Relaxed structures from a DFT study of a Si dangling bond (backed by three Si, a centre of the Pb family) near the interface of SiO2 on Si(001)

They can include metastable forms and reference structures, such as a clean host or a free molecule. Learned potentials proposed many of the starting structures, and made any amorphous part.

A periodic cell (H5O86Si166, charge -1), relaxed in r2SCAN:
257
Lattice="12.1738 0 0 0 12.1738 0 -0.3008 0.1299 29.8115" pbc="T T T"
O 0.97 8.332 0.001
O 5.977 6.074 0.101
Si 9.364 11.255 0.111
O 3.817 1.394 0.209
Si 2.466 8.954 0.404
Si 2.267 0.929 0.541
O 10.425 10.098 0.48
Si 4.488 5.557 0.639
Si 11.731 7.683 0.635
Si 7.12 10.571 0.631
Si 5.296 1.928 0.698
Si 11.914 3.915 0.733
Si 7.464 6.622 0.674
Si 9.565 3.291 0.895
O 9.88 0.316 1.006
Si 2.328 10.987 1.682
Si 3.523 7.345 1.825
Si 6.119 0.085 1.926
Si 7.209 8.593 1.935
Si 10.913 9.438 1.926
Si 1.121 2.439 1.95
Si 8.418 4.971 2.038
Si 12.106 5.874 1.985
Si 4.826 3.741 2.071
Si 9.666 1.4 2.219
Si 4.178 11.566 3.15
Si 5.33 8.014 3.244
Si 0.52 10.422 3.167
Si 2.924 3.146 3.318
Si 1.769 6.646 3.263
Si 9.045 9.098 3.334
Si 7.81 0.694 3.437
Si 6.647 4.289 3.414
Si 10.252 5.56 3.39
Si 11.586 1.787 3.45
Si 1.128 8.555 4.548
Si 3.549 1.225 4.567
Si 5.996 6.184 4.647
Si 4.755 9.809 4.633
Si 10.88 3.684 4.698
Si 2.368 4.923 4.726
Si 8.445 10.966 4.675
Si -0.045 12.115 4.727
Si 7.208 2.486 4.793
Si 9.656 7.349 4.765
Si 1.783 0.615 6.024
Si 5.335 1.839 6.028
Si 4.204 5.534 6.046
Si 11.525 7.977 6.027
Si 2.933 9.162 5.98
Si 6.596 10.374 6.017
Si 9.068 3.078 6.084
Si 0.524 4.311 6.053
Si 7.803 6.741 6.066
Si 10.265 11.562 6.053
Si 9.671 1.235 7.405
Si 1.145 2.461 7.376
Si 4.778 3.681 7.39
Si 8.43 4.908 7.421
Si -0.071 6.14 7.399
Si 3.568 7.359 7.387
Si 7.204 8.565 7.416
Si 10.882 9.762 7.427
Si 2.36 10.972 7.389
Si 5.987 12.199 7.387
Si 7.824 0.645 8.742
Si 11.495 1.863 8.752
Si 2.958 3.084 8.751
Si 6.601 4.278 8.768
Si 10.271 5.527 8.757
Si 1.755 6.73 8.759
Si 5.389 7.943 8.778
Si 9.042 9.151 8.777
Si 0.534 10.399 8.768
Si 4.173 11.577 8.759
Si -0.071 0.06 10.128
Si 3.564 1.251 10.105
Si 7.231 2.463 10.126
Si 10.896 3.697 10.118
Si 2.374 4.903 10.126
Si 5.983 6.096 10.146
Si 9.634 7.312 10.141
Si 1.126 8.553 10.106
Si 4.784 9.769 10.13
Si 8.434 11.002 10.109
Si 1.748 0.669 11.497
Si 5.39 1.855 11.464
Si 9.059 3.11 11.48
Si 0.565 4.282 11.484
Si 4.168 5.498 11.541
Si 7.815 6.685 11.517
Si 11.476 7.928 11.464
Si 2.952 9.132 11.463
Si 6.611 10.398 11.474
Si 10.259 11.631 11.463
Si 9.678 1.3 12.832
Si -0.03 6.11 12.821
Si 7.176 8.547 12.802
Si 10.832 9.77 12.775
Si 2.335 10.963 12.78
Si 5.995 12.227 12.839
Si 1.196 2.495 12.909
Si 4.805 3.643 12.879
Si 8.433 4.871 12.933
Si 3.532 7.347 12.886
Si 8.986 9.201 14.122
Si 0.502 10.317 14.1
Si 4.143 11.551 14.148
Si 7.825 0.757 14.176
Si 11.5 1.903 14.216
Si 10.353 5.514 14.187
Si 5.387 7.947 14.202
Si 3.042 3.043 14.325
Si 6.567 4.264 14.313
Si 1.74 6.664 14.28
Si 9.701 7.4 15.438
Si 8.36 11.066 15.446
Si -0.094 12.151 15.425
Si 3.591 1.109 15.636
Si 10.94 3.716 15.638
Si 5.888 6.14 15.595
Si 1.053 8.53 15.563
Si 4.772 9.77 15.555
Si 2.602 4.928 15.684
Si 7.141 2.412 15.756
Si 7.912 6.587 16.649
Si 10.28 11.434 16.721
Si 1.787 0.086 16.817
Si 2.837 9.323 16.834
Si 6.429 10.923 16.792
Si 8.899 3.558 16.885
Si 0.723 4.325 16.915
Si 11.245 8.455 16.885
Si 5.541 1.061 17.004
O 8.331 5.076 17.133
Si 4.412 5.296 17.2
O 10.733 9.954 17.259
O 2.326 10.801 17.331
O 0.387 5.771 17.593
H 10.039 0.146 17.893
O 7.874 7.627 17.916
O 1.272 0.751 18.214
O 1.024 3.342 18.195
O 3.075 8.393 18.169
O 6.874 10.147 18.185
O 9.236 3.1 18.429
O 11.344 7.84 18.399
Si 4.152 7.217 18.595
Si 11.709 6.337 18.835
Si 7.013 8.653 18.811
O 5.536 8.032 18.948
Si 1.581 2.092 19.046
O 10.368 5.47 19.008
Si 4.612 1.373 19.198
O 3.186 2.186 19.267
Si 9.664 4.147 19.597
O 4.356 12.04 19.806
O 3.708 6.732 20.134
O 5.619 2.158 20.203
O 0.42 6.311 20.17
O 7.81 8.806 20.214
O 8.395 4.631 20.445
O 0.778 1.973 20.453
O 10.747 3.412 20.513
H 2.157 11.008 20.566
O 6.069 5.732 20.807
Si 3.482 11.401 21.036
O 10.586 0.864 21.145
O 8 1.481 21.081
H 2.433 7.906 21.056
O 8.7 11.147 21.123
Si 11.531 2.192 21.184
Si 4.693 6.368 21.375
Si 6.55 2.043 21.515
Si 7.263 4.932 21.53
Si 8.118 9.691 21.527
Si 9.1 0.44 21.645
Si 0.559 6.929 21.648
O 1.754 8.008 21.737
O 4.232 10.119 21.68
O 6.728 3.526 22.142
O 11.352 7.654 22.058
O 3.345 0.356 22.198
O 5.058 7.702 22.21
O 4 5.251 22.323
O 6.738 9.81 22.351
O 9.216 9.034 22.497
O 5.864 1.081 22.639
O 0.784 5.662 22.636
Si 5.239 9.26 22.589
O 11.776 2.639 22.724
O 7.781 5.848 22.768
Si 4.335 1.139 23.199
O 3.895 2.688 23.172
O 9.975 4.575 23.2
Si 10.407 8.239 23.211
O 9.017 0.527 23.265
Si 3.879 4.239 23.574
Si 11.001 3.508 23.847
Si 8.962 5.657 23.854
O 9.752 7.042 24.098
Si 1.078 5.301 24.171
O 11.29 9.157 24.223
O 4.973 9.433 24.192
O 2.463 4.505 24.299
O 11.29 0.235 24.461
Si 9.839 0.934 24.584
O 4.242 0.454 24.675
O 10.09 2.522 24.746
O -0.088 4.316 24.735
O 5.047 4.512 24.674
O 1.133 6.666 25.022
O 1.691 11.996 24.959
O 4.797 7.053 25.135
O 8.399 5.118 25.264
Si 5.428 8.508 25.444
O 7.056 8.493 25.6
Si 0.215 12.159 25.604
Si 3.084 12.278 25.75
Si 11.177 9.38 25.831
O 9.058 0.447 25.891
Si 4.946 5.617 25.852
O 9.584 9.427 26.095
O -0.248 10.753 26.302
Si 1.116 7.376 26.469
O 2.258 8.524 26.494
O 0.311 1.32 26.564
O 11.862 8.136 26.634
Si 8.067 9.264 26.613
O 2.908 1.396 26.724
Si 7.753 5.077 26.736
O 6.283 5.745 26.742
O 3.306 11.008 26.722
O 3.682 5.247 26.77
O 7.45 10.752 26.812
O 4.816 8.977 26.876
O 7.462 3.553 27.179
Si 3.321 9.481 27.248
Si 8.274 12.095 27.179
Si 1.557 1.929 27.452
O 1.75 3.55 27.613
O 1.386 6.209 27.583
O 7.268 1.036 27.756
Si 2.478 5.007 27.808
O 8.732 5.876 27.758
O 8.164 8.471 28.018
Si 7.286 2.519 28.4
O 9.322 11.728 28.355
Si 8.736 7.154 28.789
O 3.016 9.386 28.838
O 1.274 1.212 28.881
H -0.162 4.284 29.135
O 5.893 2.616 29.238
H 6.034 10.485 29.198
O 8.562 2.8 29.346
O 3.157 5.159 29.275
O 10.266 7.429 29.321

A periodic cell (H5O86Si166, net moment 1 μB), relaxed in r2SCAN:
257
Lattice="12.1738 0 0 0 12.1738 0 -0.3008 0.1299 29.8115" pbc="T T T"
O 0.973 8.326 0.001
O 5.979 6.069 0.102
Si 9.366 11.249 0.11
O 3.817 1.388 0.212
Si 2.469 8.949 0.404
Si 2.267 0.923 0.54
O 10.424 10.089 0.478
Si 4.49 5.551 0.638
Si 11.734 7.677 0.632
Si 7.121 10.565 0.629
Si 5.295 1.921 0.699
Si 11.914 3.909 0.731
Si 7.467 6.617 0.672
Si 9.566 3.284 0.892
O 9.884 0.305 1.011
Si 2.329 10.981 1.681
Si 3.525 7.339 1.825
Si 6.12 0.079 1.925
Si 1.121 2.434 1.949
Si 7.21 8.588 1.933
Si 10.914 9.431 1.923
Si 8.42 4.965 2.035
Si 12.108 5.868 1.983
Si 4.827 3.736 2.071
Si 9.667 1.394 2.218
Si 4.179 11.56 3.147
Si 5.331 8.009 3.242
Si 0.52 10.417 3.164
Si 2.924 3.14 3.317
Si 1.771 6.641 3.26
Si 9.046 9.093 3.331
Si 7.811 0.689 3.435
Si 11.587 1.783 3.449
Si 6.649 4.284 3.412
Si 10.254 5.555 3.387
Si 1.129 8.549 4.544
Si 3.55 1.22 4.564
Si 5.997 6.179 4.644
Si 4.756 9.804 4.63
Si 10.881 3.679 4.695
Si 2.369 4.917 4.724
Si 8.447 10.961 4.671
Si -0.044 12.11 4.724
Si 7.209 2.481 4.79
Si 9.657 7.343 4.761
Si 1.784 0.609 6.02
Si 5.336 1.834 6.023
Si 0.525 4.306 6.049
Si 4.206 5.529 6.042
Si 11.526 7.971 6.021
Si 2.934 9.156 5.975
Si 6.599 10.369 6.013
Si 10.266 11.557 6.049
Si 9.069 3.073 6.081
Si 7.805 6.736 6.062
Si 9.673 1.229 7.4
Si 1.146 2.455 7.371
Si 4.779 3.676 7.385
Si 8.432 4.903 7.416
Si -0.07 6.136 7.394
Si 3.57 7.354 7.381
Si 7.207 8.56 7.412
Si 10.882 9.756 7.421
Si 2.361 10.966 7.384
Si 5.989 12.195 7.382
Si 7.826 0.639 8.737
Si 11.497 1.857 8.747
Si 2.959 3.078 8.744
Si 6.602 4.272 8.762
Si 10.272 5.523 8.752
Si 1.755 6.726 8.751
Si 5.39 7.94 8.771
Si 9.044 9.146 8.774
Si 0.534 10.394 8.762
Si 4.174 11.572 8.752
Si -0.073 0.053 10.122
Si 3.563 1.245 10.097
Si 7.234 2.458 10.118
Si 10.898 3.693 10.11
Si 2.374 4.899 10.117
Si 5.988 6.094 10.136
Si 9.637 7.306 10.137
Si 1.126 8.548 10.099
Si 4.786 9.765 10.123
Si 8.438 10.999 10.105
Si 1.748 0.659 11.489
Si 5.393 1.844 11.453
Si 9.063 3.103 11.471
Si 0.567 4.278 11.476
Si 4.171 5.495 11.526
Si 7.815 6.68 11.512
Si 11.477 7.929 11.461
Si 2.95 9.136 11.452
Si 6.612 10.399 11.466
Si 10.26 11.626 11.463
Si 9.68 1.298 12.828
Si -0.038 6.103 12.812
Si 7.19 8.552 12.792
Si 10.834 9.767 12.777
Si 2.334 10.96 12.779
Si 5.996 12.223 12.837
Si 1.186 2.484 12.897
Si 4.808 3.638 12.856
Si 8.445 4.866 12.923
Si 3.534 7.344 12.867
Si 8.99 9.198 14.128
Si 0.503 10.322 14.102
Si 4.143 11.547 14.144
Si 7.83 0.748 14.17
Si 11.497 1.903 14.218
Si 10.355 5.512 14.193
Si 5.379 7.981 14.176
Si 3.052 3.007 14.291
Si 6.58 4.223 14.287
Si 1.731 6.696 14.257
Si 9.72 7.402 15.445
Si 8.369 11.066 15.447
Si -0.1 12.154 15.427
Si 5.982 6.158 15.505
Si 3.592 1.1 15.636
Si 10.925 3.713 15.645
Si 2.5 4.881 15.61
Si 1.053 8.542 15.577
Si 4.773 9.778 15.569
Si 7.153 2.394 15.759
Si 7.948 6.59 16.668
Si 10.28 11.441 16.732
Si 1.774 0.109 16.817
Si 2.829 9.354 16.845
Si 6.442 10.928 16.793
Si 8.895 3.553 16.901
Si 0.679 4.324 16.942
Si 11.25 8.463 16.901
Si 5.538 1.054 17.01
Si 4.269 5.651 16.976
O 8.301 5.066 17.151
O 10.733 9.96 17.269
O 2.319 10.827 17.334
O 0.403 5.788 17.605
H 10.035 0.155 17.9
O 7.852 7.627 17.925
O 1.262 0.774 18.213
O 1.031 3.36 18.214
O 3.057 8.454 18.215
O 6.888 10.162 18.19
O 9.243 3.101 18.439
O 11.346 7.847 18.412
Si 4.135 7.315 18.669
Si 7.03 8.677 18.828
Si 11.717 6.347 18.852
O 10.38 5.468 19.001
O 5.539 8.071 18.972
Si 1.584 2.101 19.061
Si 4.608 1.356 19.209
O 3.197 2.202 19.244
Si 9.676 4.149 19.609
O 4.328 12.029 19.806
O 3.712 6.717 20.142
O 5.621 2.145 20.201
O 0.434 6.329 20.181
O 7.832 8.812 20.221
O 8.401 4.64 20.443
O 0.794 1.981 20.469
O 10.767 3.42 20.514
H 2.137 11.005 20.587
O 6.066 5.721 20.803
O 10.593 0.873 21.143
O 8.003 1.476 21.075
H 2.413 7.967 21.107
O 8.716 11.149 21.127
Si 3.466 11.393 21.052
Si 11.541 2.198 21.199
Si 4.702 6.357 21.398
Si 6.555 2.034 21.517
Si 7.268 4.928 21.534
Si 8.125 9.701 21.542
Si 9.11 0.445 21.65
Si 0.548 6.932 21.672
O 4.217 10.103 21.678
O 1.734 8.021 21.788
O 6.731 3.52 22.133
O 11.328 7.642 22.058
O 3.348 0.354 22.205
O 5.064 7.703 22.204
O 3.998 5.245 22.332
O 6.728 9.823 22.334
O 9.206 9.036 22.52
O 5.867 1.072 22.637
O 0.778 5.66 22.646
Si 5.238 9.262 22.594
O 11.778 2.646 22.736
O 7.777 5.847 22.769
Si 4.34 1.135 23.208
O 3.904 2.684 23.169
O 9.968 4.571 23.204
Si 10.4 8.234 23.226
O 9.021 0.537 23.266
Si 3.875 4.23 23.587
Si 10.996 3.51 23.861
Si 8.955 5.652 23.863
O 9.743 7.037 24.109
Si 1.074 5.298 24.184
O 11.296 9.147 24.226
O 4.977 9.431 24.193
O 2.454 4.49 24.299
O 11.292 0.235 24.461
Si 9.842 0.933 24.592
O 4.248 0.45 24.681
O -0.097 4.322 24.749
O 5.044 4.509 24.681
O 10.089 2.521 24.758
O 1.141 6.664 25.03
O 1.696 11.995 24.959
O 4.804 7.05 25.129
O 8.385 5.11 25.265
Si 5.433 8.505 25.448
O 7.06 8.491 25.597
Si 0.219 12.158 25.604
Si 11.181 9.378 25.836
Si 3.086 12.275 25.756
O 9.055 0.439 25.891
Si 4.944 5.619 25.858
O 9.586 9.427 26.091
O -0.244 10.751 26.301
Si 1.118 7.375 26.479
O 2.261 8.521 26.5
O 0.313 1.319 26.562
O 11.864 8.134 26.638
Si 8.071 9.26 26.613
O 2.91 1.394 26.727
Si 7.747 5.071 26.742
O 3.31 11.004 26.725
O 3.674 5.254 26.767
O 6.279 5.744 26.75
O 7.45 10.746 26.814
O 4.819 8.972 26.877
O 7.455 3.548 27.181
Si 8.273 12.09 27.181
Si 3.324 9.478 27.252
Si 1.558 1.927 27.454
O 1.75 3.548 27.613
O 1.382 6.207 27.592
O 7.265 1.03 27.757
Si 2.475 5.006 27.811
O 8.732 5.869 27.758
O 8.169 8.465 28.016
Si 7.284 2.512 28.401
O 9.323 11.725 28.356
Si 8.74 7.148 28.788
O 3.022 9.383 28.842
O 1.273 1.209 28.881
H -0.159 4.278 29.134
O 5.892 2.611 29.241
H 6.033 10.479 29.198
O 8.562 2.792 29.345
O 3.16 5.153 29.276
O 10.27 7.421 29.32

A periodic cell (H5O86Si166, charge +1), relaxed in r2SCAN:
257
Lattice="12.1738 0 0 0 12.1738 0 -0.3008 0.1299 29.8115" pbc="T T T"
O 0.975 8.318 0
O 5.983 6.062 0.104
Si 9.37 11.24 0.106
O 3.821 1.382 0.214
Si 2.472 8.94 0.395
Si 2.27 0.918 0.533
O 10.426 10.077 0.475
Si 4.493 5.544 0.631
Si 11.736 7.668 0.625
Si 7.125 10.558 0.624
Si 5.301 1.916 0.693
Si 11.917 3.901 0.727
Si 7.471 6.611 0.669
Si 9.568 3.275 0.886
O 9.891 0.292 1.012
Si 2.334 10.975 1.676
Si 3.528 7.333 1.822
Si 6.125 0.072 1.921
Si 1.125 2.428 1.947
Si 7.213 8.583 1.931
Si 10.916 9.423 1.919
Si 8.424 4.957 2.032
Si 12.111 5.86 1.981
Si 4.831 3.729 2.069
Si 9.671 1.385 2.213
Si 4.184 11.553 3.141
Si 5.335 8.002 3.238
Si 0.526 10.409 3.156
Si 2.928 3.134 3.313
Si 1.774 6.633 3.255
Si 9.049 9.086 3.328
Si 7.814 0.682 3.431
Si 11.59 1.776 3.446
Si 6.652 4.278 3.408
Si 10.256 5.546 3.384
Si 1.134 8.543 4.54
Si 3.556 1.212 4.561
Si 6.001 6.173 4.642
Si 4.762 9.798 4.627
Si 10.885 3.67 4.695
Si 2.373 4.91 4.722
Si 8.453 10.955 4.669
Si -0.038 12.101 4.719
Si 7.215 2.474 4.788
Si 9.661 7.336 4.758
Si 1.788 0.603 6.015
Si 5.34 1.83 6.019
Si 0.529 4.301 6.047
Si 4.209 5.524 6.038
Si 11.53 7.966 6.016
Si 2.938 9.151 5.969
Si 6.604 10.364 6.01
Si 10.272 11.552 6.045
Si 9.072 3.067 6.08
Si 7.81 6.731 6.059
Si 9.677 1.222 7.402
Si 1.15 2.448 7.369
Si 4.783 3.67 7.383
Si 8.436 4.899 7.414
Si -0.066 6.132 7.391
Si 3.575 7.35 7.378
Si 7.215 8.555 7.412
Si 10.889 9.75 7.42
Si 2.365 10.958 7.382
Si 5.994 12.189 7.379
Si 7.827 0.633 8.735
Si 11.502 1.853 8.745
Si 2.962 3.073 8.739
Si 10.278 5.521 8.749
Si 1.761 6.724 8.746
Si 4.178 11.57 8.747
Si 6.606 4.268 8.757
Si 5.396 7.937 8.767
Si 9.053 9.145 8.776
Si 0.537 10.392 8.76
Si -0.07 0.049 10.121
Si 3.565 1.24 10.093
Si 7.239 2.455 10.114
Si 10.902 3.691 10.107
Si 2.377 4.895 10.111
Si 5.995 6.092 10.132
Si 9.647 7.301 10.14
Si 1.132 8.542 10.098
Si 4.793 9.761 10.121
Si 8.441 10.994 10.11
Si 5.397 1.837 11.441
Si 2.954 9.144 11.449
Si 1.749 0.656 11.484
Si 9.067 3.1 11.465
Si 0.572 4.276 11.472
Si 4.177 5.491 11.515
Si 7.821 6.677 11.511
Si 11.488 7.934 11.465
Si 6.609 10.402 11.47
Si 10.262 11.631 11.464
Si 9.684 1.304 12.831
Si 4.813 3.632 12.838
Si -0.036 6.095 12.817
Si 7.202 8.549 12.796
Si 10.838 9.773 12.776
Si 2.337 10.962 12.782
Si 5.999 12.227 12.841
Si 1.182 2.48 12.89
Si 8.456 4.863 12.917
Si 3.54 7.337 12.86
Si 8.997 9.208 14.131
Si 0.501 10.334 14.102
Si 4.143 11.556 14.146
Si 7.833 0.755 14.172
Si 11.497 1.913 14.224
Si 10.356 5.512 14.2
Si 5.366 8.013 14.169
Si 3.06 2.992 14.267
Si 6.589 4.199 14.264
Si 1.738 6.724 14.258
Si 9.726 7.409 15.442
Si 8.37 11.075 15.448
Si -0.104 12.164 15.429
Si 6.011 6.146 15.468
Si 3.592 1.106 15.64
Si 2.483 4.846 15.597
Si 1.046 8.559 15.581
Si 4.769 9.795 15.583
Si 10.929 3.722 15.658
Si 7.163 2.398 15.767
Si 7.96 6.604 16.673
Si 10.277 11.452 16.739
Si 1.765 0.131 16.819
Si 4.2 5.848 16.821
Si 6.446 10.944 16.797
Si 8.901 3.566 16.915
Si 11.244 8.472 16.909
Si 2.815 9.379 16.854
Si 5.538 1.068 17.014
Si 0.671 4.339 16.972
O 8.298 5.079 17.151
O 10.732 9.97 17.27
O 2.313 10.851 17.34
O 0.432 5.811 17.625
H 10.032 0.166 17.906
O 7.83 7.646 17.912
O 1.251 0.795 18.212
O 1.033 3.377 18.238
O 3.028 8.482 18.231
O 6.893 10.184 18.195
O 9.255 3.122 18.449
O 11.345 7.859 18.416
Si 4.117 7.357 18.681
Si 7.024 8.697 18.831
Si 11.744 6.372 18.877
O 10.419 5.472 19.025
O 5.522 8.107 18.957
Si 1.584 2.11 19.077
Si 4.609 1.358 19.219
O 3.2 2.206 19.242
Si 9.695 4.16 19.629
O 4.323 12.025 19.799
O 3.736 6.624 20.072
O 5.624 2.142 20.206
O 0.478 6.404 20.192
O 7.834 8.808 20.215
O 8.416 4.657 20.449
O 0.8 1.976 20.484
O 10.779 3.414 20.526
H 2.131 11.015 20.589
O 6.066 5.701 20.806
O 10.597 0.863 21.14
O 8.004 1.459 21.065
O 8.725 11.134 21.126
Si 3.469 11.399 21.052
Si 11.543 2.187 21.215
Si 4.683 6.334 21.376
Si 6.564 2.027 21.522
Si 7.275 4.927 21.541
H 1.983 8.678 21.485
Si 8.118 9.695 21.543
Si 9.113 0.433 21.648
Si 0.566 6.931 21.715
O 4.174 10.082 21.672
O 11.347 7.689 22.03
O 1.853 7.87 21.985
O 6.754 3.511 22.135
O 3.352 0.353 22.203
O 5.055 7.694 22.154
O 3.982 5.23 22.32
O 6.702 9.828 22.298
O 9.184 9.018 22.529
O 5.869 1.066 22.637
Si 5.222 9.242 22.573
O 0.734 5.635 22.658
O 11.775 2.626 22.752
O 7.783 5.848 22.773
Si 4.344 1.132 23.213
O 3.902 2.677 23.163
O 9.963 4.548 23.203
Si 10.405 8.236 23.217
O 9.019 0.528 23.261
Si 3.865 4.223 23.582
Si 10.987 3.491 23.875
Si 8.966 5.643 23.861
O 9.78 7.017 24.089
Si 1.059 5.278 24.196
O 11.293 9.153 24.221
O 4.971 9.409 24.171
O 2.442 4.476 24.291
O 11.287 0.225 24.461
Si 9.835 0.917 24.593
O 4.246 0.44 24.679
O 5.035 4.5 24.673
O 10.076 2.505 24.767
O -0.108 4.301 24.766
O 1.131 6.646 25.034
O 1.692 11.988 24.956
O 4.807 7.037 25.117
O 8.397 5.115 25.268
Si 5.431 8.493 25.434
O 7.058 8.485 25.585
Si 0.216 12.152 25.605
Si 11.177 9.374 25.833
Si 3.083 12.269 25.755
O 9.044 0.416 25.885
Si 4.944 5.608 25.852
O 9.581 9.419 26.084
O -0.247 10.745 26.303
Si 1.112 7.367 26.477
O 2.254 8.515 26.492
O 0.311 1.313 26.56
O 11.857 8.128 26.633
Si 8.067 9.249 26.608
O 2.908 1.39 26.722
Si 7.749 5.06 26.739
O 6.279 5.729 26.744
O 3.305 10.998 26.724
O 3.671 5.251 26.761
O 7.443 10.731 26.823
O 4.815 8.965 26.86
O 7.46 3.535 27.172
Si 3.321 9.469 27.242
Si 8.267 12.075 27.181
Si 1.556 1.925 27.448
O 1.748 3.545 27.61
O 1.381 6.205 27.596
O 7.264 1.018 27.76
Si 2.474 5.002 27.807
O 8.73 5.851 27.765
O 8.168 8.449 28.007
Si 7.286 2.503 28.394
O 9.324 11.716 28.353
Si 8.742 7.137 28.783
O 3.025 9.369 28.835
O 1.275 1.208 28.879
H -0.152 4.268 29.131
O 5.896 2.608 29.238
H 6.032 10.47 29.197
O 8.563 2.784 29.342
O 3.163 5.146 29.272
O 10.271 7.41 29.317
